Relaxed structures from a DFT study of P substituting for Al at the Σ3 (111)[1-10] symmetric tilt grain boundary in CsCl-type NiAl

They can include metastable forms and reference structures, such as a clean host or a free molecule. Learned potentials proposed many of the starting structures, and made any amorphous part.

A periodic cell (Al63Ni64P), relaxed in r2SCAN with the first 20 atoms held:
128
Lattice="8.0999 0 0 4.05 7.0148 0 0 0 27.1272" pbc="T T T"
Al 1.012 0.585 0
Al 5.062 0.585 0
Al 3.037 4.092 0
Al 7.087 4.092 0
Ni 5.062 2.923 1.181
Ni 9.112 2.923 1.181
Ni 7.087 6.43 1.181
Ni 11.137 6.43 1.181
Al 3.037 1.754 1.759
Al 7.087 1.754 1.759
Al 5.062 5.261 1.759
Al 9.112 5.261 1.759
Al 3.037 1.754 25.368
Al 7.087 1.754 25.368
Al 5.062 5.261 25.368
Al 9.112 5.261 25.368
Ni 5.062 2.923 25.946
Ni 9.112 2.923 25.946
Ni 7.087 6.43 25.946
Ni 11.137 6.43 25.946
Ni 1.014 0.586 2.58
Ni 5.062 0.586 2.579
Ni 3.038 4.092 2.58
Ni 7.088 4.093 2.582
Al 5.068 2.926 3.524
Al 9.114 2.926 3.524
Al 7.091 6.431 3.524
Al 11.141 6.433 3.521
Ni 3.042 1.757 4.281
Ni 7.093 1.756 4.29
Ni 5.067 5.265 4.29
Ni 9.118 5.265 4.29
Al 1.021 0.59 5.107
Al 5.066 0.59 5.107
Al 3.044 4.093 5.107
Al 7.094 4.096 5.12
Ni 5.068 2.926 5.98
Ni 9.124 2.926 5.979
Ni 7.096 6.439 5.979
Ni 11.145 6.435 5.969
Al 3.045 1.759 6.786
Al 7.095 1.763 6.776
Al 5.074 5.264 6.776
Al 9.117 5.264 6.776
Ni 1.017 0.588 7.57
Ni 5.074 0.588 7.57
Ni 3.045 4.101 7.57
Ni 7.095 4.097 7.609
Al 5.065 2.925 8.448
Al 9.127 2.925 8.449
Al 7.096 6.443 8.449
Al 11.146 6.436 8.438
Ni 7.097 1.769 9.262
Ni 5.08 5.262 9.262
Ni 9.113 5.262 9.26
Ni 3.047 1.76 9.361
Al 0.98 0.566 10.01
Al 5.117 0.566 10.01
Al 3.048 4.149 10.01
Al 7.098 4.099 10.055
Ni 5.036 2.908 10.993
Ni 9.166 2.908 10.995
Ni 11.152 6.439 11.019
Ni 7.101 6.485 10.995
P 3.052 1.763 11.612
Al 7.101 1.751 11.816
Al 5.066 5.275 11.816
Al 9.136 5.275 11.815
Ni 1.176 0.68 12.355
Ni 4.927 0.679 12.355
Ni 3.051 3.928 12.355
Ni 7.101 4.101 12.386
Al 5.105 2.948 13.604
Al 9.095 2.948 13.604
Al 7.1 6.403 13.604
Al 11.151 6.438 13.56
Ni 1.005 0.581 14.736
Ni 5.097 0.581 14.735
Ni 3.051 4.124 14.736
Ni 7.101 4.1 14.768
Al 3.05 1.762 15.287
Al 7.101 1.764 15.348
Al 5.077 5.268 15.348
Al 9.124 5.268 15.349
Ni 11.15 6.438 16.14
Ni 5.07 2.927 16.156
Ni 9.131 2.927 16.157
Ni 7.1 6.445 16.156
Al 1.022 0.59 17.086
Al 5.073 0.59 17.086
Al 3.047 4.099 17.086
Al 7.097 4.098 17.103
Ni 3.047 1.759 17.826
Ni 7.096 1.754 17.868
Ni 5.066 5.269 17.869
Ni 9.126 5.269 17.869
Al 5.068 2.926 18.681
Al 9.123 2.926 18.681
Al 7.095 6.438 18.681
Al 11.145 6.435 18.683
Ni 1.018 0.588 19.542
Ni 5.07 0.588 19.541
Ni 3.044 4.098 19.541
Ni 7.094 4.096 19.547
Al 3.044 1.758 20.339
Al 7.094 1.758 20.351
Al 5.069 5.266 20.352
Al 9.12 5.266 20.351
Ni 5.068 2.927 21.152
Ni 9.121 2.926 21.152
Ni 7.095 6.436 21.152
Ni 11.145 6.435 21.158
Al 1.018 0.588 22.015
Al 5.068 0.588 22.015
Al 3.043 4.095 22.014
Al 7.093 4.096 22.016
Ni 3.042 1.757 22.833
Ni 7.092 1.756 22.84
Ni 5.067 5.265 22.84
Ni 9.117 5.264 22.84
Al 5.065 2.925 23.604
Al 9.117 2.925 23.604
Al 7.091 6.434 23.604
Al 11.141 6.433 23.605
Ni 1.013 0.585 24.546
Ni 5.063 0.585 24.546
Ni 3.038 4.093 24.546
Ni 7.088 4.093 24.544

A periodic cell (Al63Ni64P), relaxed in r2SCAN with the first 20 atoms held:
128
Lattice="8.0999 0 0 4.05 7.0148 0 0 0 27.1272" pbc="T T T"
Al 1.012 0.585 0
Al 5.062 0.585 0
Al 3.037 4.092 0
Al 7.087 4.092 0
Ni 5.062 2.923 1.181
Ni 9.112 2.923 1.181
Ni 7.087 6.43 1.181
Ni 11.137 6.43 1.181
Al 3.037 1.754 1.759
Al 7.087 1.754 1.759
Al 5.062 5.261 1.759
Al 9.112 5.261 1.759
Al 3.037 1.754 25.368
Al 7.087 1.754 25.368
Al 5.062 5.261 25.368
Al 9.112 5.261 25.368
Ni 5.062 2.923 25.946
Ni 9.112 2.923 25.946
Ni 7.087 6.43 25.946
Ni 11.137 6.43 25.946
Ni 1.013 0.585 2.582
Ni 5.063 0.585 2.583
Ni 3.038 4.092 2.583
Ni 7.087 4.092 2.584
Al 5.066 2.925 3.537
Al 9.116 2.921 3.525
Al 7.087 6.435 3.525
Al 11.145 6.435 3.525
Ni 3.036 1.753 4.31
Ni 7.1 1.753 4.31
Ni 5.068 5.273 4.31
Ni 9.117 5.264 4.269
Al 1.019 0.588 5.145
Al 5.068 0.592 5.111
Al 3.046 4.093 5.111
Al 7.09 4.094 5.111
Ni 5.07 2.928 6.015
Ni 9.12 2.92 5.974
Ni 7.089 6.438 5.974
Ni 11.152 6.439 5.975
Al 3.041 1.756 6.809
Al 7.098 1.756 6.809
Al 5.07 5.269 6.809
Al 9.119 5.265 6.75
Ni 5.069 0.587 7.57
Ni 3.043 4.097 7.571
Ni 7.096 4.097 7.571
Ni 1.019 0.588 7.715
Al 9.12 2.97 8.427
Al 7.132 6.413 8.427
Al 11.107 6.413 8.427
Al 5.069 2.927 8.482
Ni 9.12 5.265 9.248
Ni 2.93 1.692 9.361
Ni 7.209 1.693 9.362
Ni 5.071 5.397 9.362
P 1.021 0.59 10.019
Al 5.072 0.6 10.028
Al 3.056 4.093 10.028
Al 7.089 4.093 10.028
Ni 5.076 2.931 10.988
Ni 9.125 2.89 10.96
Ni 7.065 6.457 10.96
Ni 11.188 6.459 10.959
Al 9.126 5.269 11.749
Al 3.089 1.784 11.886
Al 7.063 1.783 11.886
Al 5.076 5.225 11.887
Ni 1.027 0.593 12.227
Ni 5.077 0.569 12.369
Ni 3.031 4.112 12.369
Ni 7.122 4.112 12.37
Al 9.125 2.944 13.549
Al 7.112 6.431 13.549
Al 11.138 6.43 13.549
Al 5.075 2.93 13.581
Ni 1.026 0.593 14.656
Ni 5.076 0.596 14.734
Ni 3.054 4.099 14.734
Ni 7.098 4.098 14.735
Al 3.047 1.759 15.315
Al 7.105 1.759 15.314
Al 5.076 5.273 15.314
Al 9.126 5.269 15.316
Ni 5.075 2.93 16.139
Ni 9.125 2.928 16.122
Ni 7.098 6.439 16.122
Ni 11.152 6.439 16.122
Al 1.023 0.591 17.043
Al 5.072 0.59 17.077
Al 3.046 4.098 17.077
Al 7.098 4.098 17.077
Ni 3.043 1.757 17.842
Ni 7.099 1.757 17.841
Ni 5.071 5.27 17.841
Ni 9.121 5.266 17.85
Al 5.07 2.928 18.668
Al 9.12 2.926 18.663
Al 7.094 6.436 18.663
Al 11.146 6.436 18.663
Ni 1.019 0.589 19.518
Ni 5.069 0.588 19.531
Ni 3.043 4.096 19.531
Ni 7.095 4.097 19.53
Al 3.043 1.757 20.335
Al 7.095 1.758 20.335
Al 5.069 5.266 20.335
Al 9.119 5.265 20.339
Ni 5.07 2.927 21.143
Ni 9.12 2.927 21.143
Ni 7.094 6.435 21.143
Ni 11.145 6.435 21.142
Al 1.018 0.588 22.003
Al 5.068 0.588 22.007
Al 3.043 4.096 22.007
Al 7.093 4.096 22.007
Ni 3.042 1.756 22.83
Ni 7.093 1.756 22.83
Ni 5.067 5.265 22.83
Ni 9.117 5.264 22.835
Al 5.066 2.925 23.6
Al 9.115 2.924 23.599
Al 7.09 6.433 23.599
Al 11.142 6.433 23.599
Ni 1.013 0.585 24.542
Ni 5.063 0.585 24.541
Ni 3.038 4.092 24.541
Ni 7.088 4.093 24.541

A periodic cell (Al63Ni64P), relaxed in r2SCAN with the first 20 atoms held:
128
Lattice="8.0999 0 0 4.05 7.0148 0 0 0 27.1272" pbc="T T T"
Al 1.012 0.585 0
Al 5.062 0.585 0
Al 3.037 4.092 0
Al 7.087 4.092 0
Ni 5.062 2.923 1.181
Ni 9.112 2.923 1.181
Ni 7.087 6.43 1.181
Ni 11.137 6.43 1.181
Al 3.037 1.754 1.759
Al 7.087 1.754 1.759
Al 5.062 5.261 1.759
Al 9.112 5.261 1.759
Al 3.037 1.754 25.368
Al 7.087 1.754 25.368
Al 5.062 5.261 25.368
Al 9.112 5.261 25.368
Ni 5.062 2.923 25.946
Ni 9.112 2.923 25.946
Ni 7.087 6.43 25.946
Ni 11.137 6.43 25.946
Ni 1.013 0.585 2.584
Ni 5.062 0.585 2.581
Ni 3.037 4.093 2.581
Ni 7.088 4.093 2.581
Al 5.066 2.925 3.52
Al 9.115 2.926 3.524
Al 7.091 6.431 3.524
Al 11.139 6.431 3.524
Ni 3.042 1.757 4.282
Ni 7.091 1.757 4.283
Ni 5.066 5.263 4.283
Ni 9.116 5.264 4.294
Al 1.017 0.588 5.112
Al 5.067 0.587 5.112
Al 3.042 4.095 5.112
Al 7.093 4.095 5.112
Ni 5.069 2.927 5.966
Ni 9.118 2.932 5.979
Ni 7.097 6.432 5.979
Ni 11.139 6.432 5.98
Al 3.042 1.757 6.767
Al 7.094 1.757 6.768
Al 5.068 5.266 6.768
Al 9.118 5.265 6.79
Ni 1.018 0.589 7.583
Ni 5.068 0.59 7.588
Ni 3.044 4.095 7.588
Ni 7.092 4.095 7.589
Al 5.069 2.927 8.44
Al 9.118 2.931 8.454
Al 7.097 6.432 8.454
Al 11.14 6.432 8.454
Ni 3.048 1.76 9.232
Ni 7.09 1.76 9.233
Ni 5.069 5.261 9.233
Ni 9.119 5.265 9.3
Al 1.02 0.589 10.028
Al 5.07 0.588 10.042
Al 3.044 4.097 10.042
Al 7.096 4.098 10.044
Ni 5.071 2.928 10.964
Ni 9.122 2.947 11
Ni 7.112 6.427 11.001
Ni 11.131 6.427 10.999
Al 3.023 1.746 11.737
Al 7.122 1.745 11.737
Al 5.072 5.295 11.737
Al 9.12 5.266 11.854
Ni 1.022 0.59 12.379
Ni 5.072 0.663 12.392
Ni 3.109 4.061 12.392
Ni 7.029 4.058 12.396
P 5.074 2.93 13.563
Al 9.123 2.91 13.563
Al 7.081 6.448 13.564
Al 11.166 6.448 13.563
Ni 1.025 0.593 14.748
Ni 5.077 0.672 14.733
Ni 3.12 4.063 14.733
Ni 7.044 4.068 14.735
Al 9.128 5.271 15.273
Al 3.026 1.749 15.39
Al 7.126 1.751 15.389
Al 5.079 5.298 15.39
Ni 9.127 2.951 16.127
Ni 7.118 6.431 16.127
Ni 11.137 6.431 16.127
Ni 5.077 2.933 16.163
Al 1.024 0.592 17.099
Al 5.074 0.592 17.084
Al 3.048 4.101 17.084
Al 7.101 4.101 17.085
Ni 9.124 5.269 17.827
Ni 3.051 1.763 17.894
Ni 7.093 1.764 17.894
Ni 5.073 5.264 17.894
Al 5.072 2.93 18.687
Al 9.122 2.934 18.673
Al 7.101 6.435 18.673
Al 11.144 6.435 18.673
Ni 1.022 0.591 19.544
Ni 5.071 0.592 19.539
Ni 3.047 4.098 19.539
Ni 7.095 4.097 19.539
Al 9.121 5.267 20.337
Al 3.045 1.759 20.36
Al 7.097 1.759 20.359
Al 5.071 5.268 20.359
Ni 9.121 2.933 21.148
Ni 7.1 6.434 21.148
Ni 11.142 6.434 21.147
Ni 5.071 2.929 21.161
Al 1.019 0.589 22.015
Al 5.069 0.589 22.015
Al 3.044 4.097 22.015
Al 7.095 4.097 22.015
Ni 3.044 1.758 22.845
Ni 7.092 1.758 22.844
Ni 5.068 5.264 22.844
Ni 9.118 5.265 22.833
Al 5.067 2.926 23.607
Al 9.116 2.927 23.603
Al 7.093 6.433 23.603
Al 11.14 6.433 23.603
Ni 1.013 0.585 24.543
Ni 5.063 0.585 24.546
Ni 3.038 4.093 24.546
Ni 7.089 4.093 24.546

A slab (Al63Ni64P), relaxed in r2SCAN with the first 20 atoms held:
128
Lattice="8.0999 0 0 4.05 7.0148 0 0 0 38.69" pbc="T T F"
Al 3.035 1.76 18.097
Al 7.085 1.76 18.097
Al 5.06 5.267 18.097
Al 9.11 5.267 18.097
Ni 5.06 2.929 18.69
Ni 9.11 2.929 18.69
Ni 7.085 6.436 18.69
Ni 11.135 6.436 18.69
Al 1.01 0.59 19.867
Al 5.06 0.59 19.867
Al 3.035 4.098 19.867
Al 7.085 4.098 19.867
Ni 5.06 2.929 21.057
Ni 9.11 2.929 21.057
Ni 7.085 6.436 21.057
Ni 11.135 6.436 21.057
Al 3.035 1.76 21.625
Al 7.085 1.76 21.625
Al 5.06 5.267 21.625
Al 9.11 5.267 21.625
Al 5.056 2.923 6.523
Al 9.105 2.923 6.523
Al 7.081 6.43 6.523
Al 11.131 6.43 6.523
Ni 1.006 0.581 7.366
Ni 5.056 0.581 7.366
Ni 3.03 4.088 7.366
Ni 7.081 4.088 7.367
Al 3.031 1.751 8.04
Al 7.081 1.751 8.04
Al 5.056 5.258 8.04
Al 9.106 5.258 8.04
Ni 5.056 2.92 8.956
Ni 9.106 2.92 8.956
Ni 7.081 6.427 8.956
Ni 11.131 6.427 8.955
Al 1.006 0.583 9.781
Al 5.056 0.583 9.781
Al 3.031 4.09 9.781
Al 7.081 4.09 9.781
Ni 3.031 1.753 10.591
Ni 7.081 1.753 10.591
Ni 5.056 5.261 10.591
Ni 9.106 5.261 10.591
Al 5.056 2.922 11.422
Al 9.107 2.922 11.422
Al 7.082 6.43 11.422
Al 11.131 6.43 11.422
Ni 1.007 0.587 12.269
Ni 5.057 0.587 12.269
Ni 3.032 4.095 12.269
Ni 7.082 4.094 12.27
Al 3.032 1.755 13.082
Al 7.082 1.755 13.083
Al 5.057 5.263 13.083
Al 9.107 5.263 13.083
Ni 5.057 2.924 13.886
Ni 9.107 2.924 13.886
Ni 7.082 6.431 13.885
Ni 11.132 6.431 13.886
Al 1.008 0.587 14.75
Al 5.058 0.587 14.75
Al 3.033 4.094 14.75
Al 7.083 4.094 14.75
Ni 3.033 1.756 15.567
Ni 7.083 1.756 15.568
Ni 5.058 5.264 15.568
Ni 9.108 5.264 15.568
Al 5.058 2.926 16.341
Al 9.109 2.926 16.341
Al 7.084 6.434 16.342
Al 11.134 6.434 16.341
Ni 1.01 0.59 17.281
Ni 5.06 0.59 17.281
Ni 3.035 4.098 17.282
Ni 7.085 4.097 17.281
Ni 1.011 0.59 22.457
Ni 5.06 0.59 22.457
Ni 3.035 4.097 22.457
Ni 7.085 4.097 22.46
Al 5.06 2.926 23.401
Al 9.11 2.926 23.401
Al 7.085 6.434 23.4
Al 11.135 6.434 23.392
Ni 3.035 1.757 24.158
Ni 7.085 1.754 24.158
Ni 5.058 5.265 24.157
Ni 9.112 5.265 24.157
Al 1.014 0.589 24.986
Al 5.056 0.589 24.986
Al 3.036 4.09 24.986
Al 7.085 4.094 24.991
Ni 11.136 6.433 25.829
Ni 5.053 2.921 25.857
Ni 9.118 2.921 25.857
Ni 7.085 6.44 25.858
Al 7.086 1.758 26.648
Al 5.064 5.26 26.647
Al 9.108 5.26 26.647
Al 3.036 1.754 26.69
Ni 1.004 0.58 27.451
Ni 5.068 0.58 27.451
Ni 3.036 4.101 27.451
Ni 7.086 4.092 27.467
Al 5.045 2.914 28.336
Al 9.126 2.914 28.336
Al 7.086 6.449 28.337
Al 11.136 6.431 28.321
Ni 7.086 1.767 29.119
Ni 5.073 5.254 29.117
Ni 9.099 5.254 29.117
Ni 3.036 1.754 29.349
Al 0.947 0.548 29.882
Al 5.125 0.548 29.882
Al 7.086 4.093 29.918
Al 3.036 4.167 29.881
Ni 5.026 2.902 30.851
Ni 9.146 2.902 30.852
Ni 7.086 6.469 30.851
Ni 11.136 6.429 30.978
P 3.036 1.752 31.639
Al 7.086 1.741 31.682
Al 5.051 5.266 31.682
Al 9.121 5.266 31.682
Ni 1.175 0.678 32.134
Ni 4.897 0.678 32.134
Ni 3.036 3.901 32.132
Ni 7.086 4.09 32.167

A slab (Al63Ni64P), relaxed in r2SCAN with the first 20 atoms held:
128
Lattice="8.0999 0 0 4.05 7.0148 0 0 0 38.69" pbc="T T F"
Al 3.035 1.76 18.097
Al 7.085 1.76 18.097
Al 5.06 5.267 18.097
Al 9.11 5.267 18.097
Ni 5.06 2.929 18.69
Ni 9.11 2.929 18.69
Ni 7.085 6.436 18.69
Ni 11.135 6.436 18.69
Al 1.01 0.59 19.867
Al 5.06 0.59 19.867
Al 3.035 4.098 19.867
Al 7.085 4.098 19.867
Ni 5.06 2.929 21.057
Ni 9.11 2.929 21.057
Ni 7.085 6.436 21.057
Ni 11.135 6.436 21.057
Al 3.035 1.76 21.625
Al 7.085 1.76 21.625
Al 5.06 5.267 21.625
Al 9.11 5.267 21.625
Al 9.101 2.927 6.535
Al 7.08 6.429 6.536
Al 11.123 6.429 6.535
P 5.051 2.924 6.682
Ni 1.002 0.582 7.316
Ni 5.052 0.64 7.356
Ni 3.076 4.061 7.355
Ni 7.026 4.06 7.356
Al 9.102 5.259 8.006
Al 3.02 1.747 8.057
Al 7.084 1.746 8.057
Al 5.052 5.267 8.059
Ni 5.052 2.919 8.95
Ni 9.102 2.923 8.956
Ni 7.08 6.425 8.956
Ni 11.124 6.425 8.956
Al 1.003 0.583 9.761
Al 5.053 0.576 9.783
Al 3.022 4.093 9.784
Al 7.083 4.093 9.784
Ni 3.026 1.752 10.597
Ni 7.08 1.752 10.598
Ni 5.053 5.264 10.598
Ni 9.103 5.26 10.583
Al 5.054 2.923 11.422
Al 9.104 2.928 11.423
Al 7.084 6.427 11.424
Al 11.124 6.427 11.424
Ni 1.004 0.586 12.244
Ni 5.054 0.586 12.273
Ni 3.028 4.094 12.273
Ni 7.081 4.094 12.273
Al 3.028 1.755 13.084
Al 7.081 1.755 13.084
Al 5.055 5.264 13.084
Al 9.105 5.263 13.085
Ni 5.055 2.924 13.883
Ni 9.105 2.924 13.886
Ni 7.08 6.431 13.887
Ni 11.13 6.431 13.887
Al 1.006 0.587 14.743
Al 5.056 0.586 14.749
Al 3.031 4.094 14.749
Al 7.082 4.094 14.749
Ni 3.03 1.755 15.568
Ni 7.083 1.755 15.568
Ni 5.057 5.265 15.569
Ni 9.107 5.263 15.577
Al 5.058 2.926 16.34
Al 9.108 2.924 16.341
Al 7.081 6.434 16.341
Al 11.134 6.434 16.342
Ni 1.009 0.59 17.283
Ni 5.059 0.59 17.278
Ni 3.035 4.097 17.278
Ni 7.084 4.097 17.278
Ni 1.01 0.59 22.461
Ni 5.06 0.589 22.462
Ni 3.035 4.097 22.462
Ni 7.085 4.097 22.462
Al 5.06 2.926 23.397
Al 9.11 2.926 23.397
Al 7.085 6.433 23.397
Al 11.135 6.433 23.397
Ni 3.035 1.756 24.157
Ni 7.085 1.755 24.157
Ni 5.06 5.263 24.157
Ni 9.11 5.263 24.157
Al 1.01 0.586 24.991
Al 5.06 0.586 24.991
Al 3.035 4.093 24.991
Al 7.085 4.093 24.991
Ni 5.061 2.924 25.845
Ni 9.11 2.924 25.845
Ni 7.085 6.432 25.846
Ni 11.136 6.432 25.845
Al 3.035 1.754 26.654
Al 7.085 1.754 26.654
Al 5.061 5.261 26.654
Al 9.111 5.261 26.654
Ni 1.011 0.584 27.468
Ni 5.061 0.584 27.468
Ni 3.036 4.092 27.468
Ni 7.086 4.092 27.468
Al 5.061 2.923 28.331
Al 9.111 2.923 28.331
Al 7.086 6.431 28.331
Al 11.136 6.431 28.331
Ni 3.036 1.753 29.137
Ni 7.086 1.753 29.137
Ni 5.061 5.261 29.137
Ni 9.111 5.261 29.137
Al 1.011 0.585 29.917
Al 5.061 0.585 29.917
Al 3.036 4.092 29.917
Al 7.086 4.092 29.917
Ni 5.061 2.922 30.859
Ni 9.111 2.922 30.859
Ni 7.086 6.429 30.858
Ni 11.136 6.429 30.858
Al 3.036 1.753 31.674
Al 7.086 1.753 31.674
Al 5.061 5.26 31.674
Al 9.111 5.26 31.674
Ni 1.011 0.584 32.184
Ni 5.061 0.584 32.184
Ni 3.036 4.091 32.184
Ni 7.086 4.091 32.184
